Relaxed surfaces of ZrTa3N6 (Pmc21)

Miller indices refer to the conventional cell with roughly a = 3.0 Å, b = 8.3 Å, c = 8.3 Å. A slab's termination, or an adsorbate's site, needn't be the most stable one. Unless it was free, the lattice is the bulk crystal's, which may come from another functional.

A (010) slab with O added as an adsorbate (48 N, 1 O, 24 Ta and 8 Zr atoms), relaxed in r2SCAN with the first 40 atoms held:
81
Lattice="6.0994 0 0 0 8.2685 0 0 0 30.3293" pbc="T T F"
N 1.525 4.397 5.224
N 4.575 4.397 5.224
Ta 0 3.752 6.099
Ta 3.05 3.752 6.099
N 0 1.846 6.425
N 3.05 1.846 6.425
N 1.525 7.486 6.788
N 4.575 7.486 6.788
Ta 1.525 0.956 7.429
Ta 4.575 0.956 7.429
N 0 4.41 8.029
N 3.05 4.41 8.029
Zr 0 6.6 7.969
Zr 3.05 6.6 7.969
N 0 0.419 8.836
N 3.05 0.419 8.836
Ta 1.525 4.213 9.501
Ta 4.575 4.213 9.501
N 1.525 6.402 9.517
N 4.575 6.402 9.517
N 1.525 2.354 10.081
N 4.575 2.354 10.081
Ta 1.525 0.177 10.313
Ta 4.575 0.177 10.313
N 0 4.604 10.896
N 3.05 4.604 10.896
N 0 7.336 11.476
N 3.05 7.336 11.476
Zr 0 2.618 11.877
Zr 3.05 2.618 11.877
Ta 1.525 5.81 11.941
Ta 4.575 5.81 11.941
N 1.525 1.026 12.228
N 4.575 1.026 12.228
N 1.525 3.897 12.99
N 4.575 3.897 12.99
Ta 0 8.204 13.359
Ta 3.05 8.204 13.359
N 0 6.087 13.52
N 3.05 6.087 13.52
N 0.003 1.956 14.338
N 3.047 1.956 14.338
Ta 3.055 4.057 14.481
Ta 6.094 4.057 14.481
N 1.525 8.026 14.83
N 4.575 8.024 14.835
N 1.525 5.112 15.632
N 4.575 5.125 15.555
Ta 4.575 1.646 15.913
Ta 1.525 1.669 15.934
Zr 0.004 6.739 15.922
Zr 3.046 6.739 15.922
N 0.024 3.194 16.377
N 3.026 3.194 16.377
N 0.033 0.433 16.933
N 3.016 0.433 16.933
Ta 4.575 4.255 17.463
N 4.575 6.478 17.641
Ta 1.525 4.326 17.674
N 1.525 6.453 17.701
N 4.575 2.155 18.238
Ta 4.575 0.068 18.338
N 1.525 2.247 18.338
Ta 1.525 8.264 18.347
N 3.141 4.49 18.909
N 6.009 4.49 18.909
N 0 0.198 19.795
N 3.05 0.198 19.795
Zr 0.026 2.455 19.859
Zr 3.024 2.455 19.859
Ta 4.575 5.034 20.429
N 4.575 3.31 21.041
N 1.525 2.976 21.158
N 3.088 5.853 21.518
N 6.061 5.853 21.518
Ta 0.004 7.787 21.722
Ta 3.045 7.787 21.722
Ta 1.525 4.718 22.088
N 4.575 0.218 22.546
N 1.525 0.044 22.668
O 1.525 4.523 23.794

A (010) slab with O added as an adsorbate (48 N, 1 O, 24 Ta and 8 Zr atoms), relaxed in r2SCAN with the first 40 atoms held:
81
Lattice="6.0994 0 0 0 8.2685 0 0 0 30.3293" pbc="T T F"
N 1.525 4.397 5.224
N 4.575 4.397 5.224
Ta 0 3.752 6.099
Ta 3.05 3.752 6.099
N 0 1.846 6.425
N 3.05 1.846 6.425
N 1.525 7.486 6.788
N 4.575 7.486 6.788
Ta 1.525 0.956 7.429
Ta 4.575 0.956 7.429
N 0 4.41 8.029
N 3.05 4.41 8.029
Zr 0 6.6 7.969
Zr 3.05 6.6 7.969
N 0 0.419 8.836
N 3.05 0.419 8.836
Ta 1.525 4.213 9.501
Ta 4.575 4.213 9.501
N 1.525 6.402 9.517
N 4.575 6.402 9.517
N 1.525 2.354 10.081
N 4.575 2.354 10.081
Ta 1.525 0.177 10.313
Ta 4.575 0.177 10.313
N 0 4.604 10.896
N 3.05 4.604 10.896
N 0 7.336 11.476
N 3.05 7.336 11.476
Zr 0 2.618 11.877
Zr 3.05 2.618 11.877
Ta 1.525 5.81 11.941
Ta 4.575 5.81 11.941
N 1.525 1.026 12.228
N 4.575 1.026 12.228
N 1.525 3.897 12.99
N 4.575 3.897 12.99
Ta 0 8.204 13.359
Ta 3.05 8.204 13.359
N 0 6.087 13.52
N 3.05 6.087 13.52
N 0.003 1.964 14.319
N 3.047 1.964 14.319
Ta 3.055 4.07 14.486
Ta 6.094 4.07 14.486
N 1.525 8.029 14.823
N 4.575 8.032 14.838
N 4.575 5.125 15.544
N 1.525 5.11 15.649
Ta 4.575 1.643 15.886
Ta 1.525 1.672 15.885
Zr 0.002 6.75 15.951
Zr 3.048 6.75 15.951
N 0.03 3.179 16.396
N 3.019 3.179 16.396
N 0.047 0.489 16.928
N 3.003 0.489 16.928
Ta 4.575 4.23 17.442
N 4.575 6.521 17.605
Ta 1.525 4.309 17.712
N 1.525 6.486 17.698
Ta 1.525 0.035 18.335
Ta 4.575 0.142 18.373
N 4.575 2.207 18.389
N 1.525 2.314 18.502
N 3.157 4.532 18.898
N 5.992 4.532 18.898
N 3.094 0.173 19.751
N 6.055 0.173 19.751
Zr 0.065 2.484 20.036
Zr 2.984 2.484 20.036
Ta 4.575 5.123 20.275
N 4.575 3.467 21.093
N 1.525 3.762 21.073
N 3.108 6.146 21.324
N 6.041 6.146 21.324
N 1.525 1.25 21.526
Ta 0.095 8.105 21.762
Ta 2.954 8.105 21.762
Ta 1.525 5.318 22.019
N 4.575 0.518 22.45
O 1.525 7.348 23.009

A (010) slab (48 N, 24 Ta and 8 Zr atoms), relaxed in r2SCAN with the first 40 atoms held:
80
Lattice="6.0994 0 0 0 8.2685 0 0 0 30.3293" pbc="T T F"
N 1.525 4.397 5.224
N 4.575 4.397 5.224
Ta 0 3.752 6.099
Ta 3.05 3.752 6.099
N 0 1.846 6.425
N 3.05 1.846 6.425
N 1.525 7.486 6.788
N 4.575 7.486 6.788
Ta 1.525 0.956 7.429
Ta 4.575 0.956 7.429
N 0 4.41 8.029
N 3.05 4.41 8.029
Zr 0 6.6 7.969
Zr 3.05 6.6 7.969
N 0 0.419 8.836
N 3.05 0.419 8.836
Ta 1.525 4.213 9.501
Ta 4.575 4.213 9.501
N 1.525 6.402 9.517
N 4.575 6.402 9.517
N 1.525 2.354 10.081
N 4.575 2.354 10.081
Ta 1.525 0.177 10.313
Ta 4.575 0.177 10.313
N 0 4.604 10.896
N 3.05 4.604 10.896
N 0 7.336 11.476
N 3.05 7.336 11.476
Zr 0 2.618 11.877
Zr 3.05 2.618 11.877
Ta 1.525 5.81 11.941
Ta 4.575 5.81 11.941
N 1.525 1.026 12.228
N 4.575 1.026 12.228
N 1.525 3.897 12.99
N 4.575 3.897 12.99
Ta 0 8.204 13.359
Ta 3.05 8.204 13.359
N 0 6.087 13.52
N 3.05 6.087 13.52
N 0.005 1.95 14.32
N 3.045 1.95 14.32
Ta 3.051 4.064 14.478
Ta 6.098 4.064 14.478
N 1.525 8.028 14.834
N 4.575 8.03 14.841
N 1.525 5.128 15.631
N 4.575 5.153 15.564
Ta 1.525 1.674 15.902
Ta 4.575 1.656 15.897
Zr 0.005 6.748 15.938
Zr 3.044 6.748 15.938
N 0.013 3.189 16.368
N 3.037 3.189 16.368
N 0.025 0.455 16.943
N 3.025 0.455 16.943
Ta 4.575 4.298 17.449
Ta 1.525 4.319 17.635
N 1.525 6.475 17.727
N 4.575 6.477 17.701
Ta 1.525 0.01 18.337
Ta 4.575 0.08 18.34
N 4.575 2.191 18.303
N 1.525 2.289 18.365
N 3.111 4.528 18.96
N 6.038 4.528 18.96
N 0.001 0.224 19.829
N 3.048 0.224 19.829
Zr 0.013 2.497 19.838
Zr 3.037 2.497 19.838
Ta 4.575 5.032 20.273
N 4.575 3.354 21.024
N 1.525 3.184 21.227
N 3.08 5.871 21.598
N 6.069 5.871 21.598
Ta 0.004 7.827 21.728
Ta 3.046 7.827 21.728
Ta 1.525 4.846 22.06
N 4.575 0.194 22.608
N 1.525 0.095 22.689
